Relaxed point defects in ZnBe4Se5 (C2)

Each is one defect in a periodic cell, named by the atoms that it adds and removes. Nearby atoms may have rearranged, and its site needn't be the most stable one. Unless it was free, the lattice is the bulk crystal's, which may come from another functional.

Li in place of one Be atom (Be47LiSe60Zn12, charge -1), relaxed in r2SCAN+rVV10:
120
Lattice="11.7116 5.2515 0.022 -5.8574 2.6257 -11.7494 -5.8558 13.1287 -0.011" pbc="T T T"
Be -0.007 5.249 -11.732
Be 5.855 7.881 -11.71
Be -0.001 15.753 -11.735
Se -4.072 6.637 -11.28
Se -4.069 11.896 -11.27
Se -9.929 14.525 -11.257
Se 1.781 14.516 -11.258
Se -4.084 17.132 -11.264
Se 1.781 9.266 -11.245
Be -2.341 7.874 -10.566
Be -8.2 10.512 -10.59
Be -2.335 13.131 -10.558
Be -2.344 18.352 -10.557
Be 3.523 10.497 -10.537
Be -8.196 15.756 -10.549
Se -0.685 6.476 -9.997
Se -6.548 9.13 -10.044
Se 5.182 9.107 -9.976
Se -0.666 11.746 -10.012
Se -6.531 14.352 -10.012
Se -0.672 16.977 -9.993
Zn -4.677 5.282 -9.366
Zn 1.183 7.869 -9.375
Zn -4.668 10.489 -9.407
Zn 1.209 13.121 -9.381
Zn -4.67 15.747 -9.387
Zn 1.184 18.383 -9.364
Se -2.806 9.115 -8.76
Se -8.679 11.715 -8.756
Se -2.837 3.836 -8.726
Se 3.011 6.429 -8.746
Se 3.044 11.716 -8.722
Se -2.823 14.342 -8.733
Be -1.192 5.247 -8.175
Be 4.636 7.858 -8.167
Be -1.177 10.514 -8.203
Be -7.015 13.107 -8.198
Be 4.706 13.15 -8.193
Be -1.17 15.75 -8.177
Se -5.253 6.759 -7.61
Se 0.566 4.017 -7.523
Se 6.429 6.66 -7.509
Se 0.542 9.279 -7.536
Se -5.262 11.89 -7.544
Se 0.585 14.528 -7.525
Be -3.467 2.605 -6.965
Be 2.346 5.245 -6.984
Be -3.502 7.904 -7.029
Be 2.342 10.474 -6.994
Be -3.491 13.128 -6.993
Be 2.366 15.762 -6.983
Se -1.773 6.579 -6.452
Se 3.972 9.111 -6.487
Se -1.749 11.839 -6.455
Se -7.585 14.425 -6.473
Se -1.758 17.086 -6.452
Se 4.098 14.473 -6.444
Be 0.002 2.632 -5.863
Be 5.856 5.279 -5.857
Be -0.018 7.882 -5.877
Be -5.849 10.513 -5.881
Li 5.857 10.467 -5.856
Be 0.015 13.141 -5.865
Se 1.728 6.555 -5.276
Se -4.09 9.219 -5.295
Se 1.767 11.837 -5.286
Se -4.095 14.455 -5.291
Se 1.755 17.092 -5.281
Se 7.739 9.106 -5.224
Be 3.465 7.86 -4.772
Be -2.357 10.507 -4.756
Be -2.356 15.755 -4.754
Be -2.343 5.217 -4.745
Be 3.502 13.158 -4.714
Be 3.506 18.373 -4.736
Se -0.551 4.009 -4.194
Se 5.277 6.656 -4.204
Se -0.578 9.273 -4.213
Se -6.428 11.892 -4.217
Se -0.577 14.53 -4.21
Se 5.252 12.012 -4.125
Be 1.183 10.497 -3.567
Be -4.68 13.121 -3.56
Be 1.182 5.23 -3.55
Be -4.703 7.898 -3.548
Be 7.072 7.853 -3.546
Be 1.163 15.769 -3.545
Se 2.84 3.833 -2.996
Se 8.691 6.423 -2.958
Se -3.042 6.462 -3.017
Se 2.831 9.092 -3.011
Se -3.028 11.719 -3.006
Se 2.796 14.371 -2.986
Zn 4.672 5.26 -2.351
Zn -1.199 7.86 -2.364
Zn 4.675 10.531 -2.372
Zn -1.187 13.128 -2.352
Zn -1.195 2.61 -2.35
Zn 4.665 15.743 -2.336
Se 0.679 1.222 -1.731
Se 6.523 3.859 -1.712
Se 0.68 6.481 -1.745
Se 6.53 9.105 -1.738
Se 0.677 11.73 -1.745
Se 6.545 14.382 -1.697
Be 2.342 2.619 -1.183
Be 2.343 7.882 -1.195
Be -3.515 10.516 -1.176
Be 8.191 10.495 -1.181
Be 2.337 13.123 -1.182
Be 8.202 5.228 -1.146
Se -1.782 4.013 -0.484
Se 4.076 6.647 -0.478
Se -1.777 9.278 -0.499
Se 4.071 11.895 -0.465
Se -1.782 14.513 -0.477
Se 4.082 17.132 -0.456
Be 0.004 5.252 -0.009
Be 5.862 7.883 -0.001
Be 0.006 10.503 -0.006
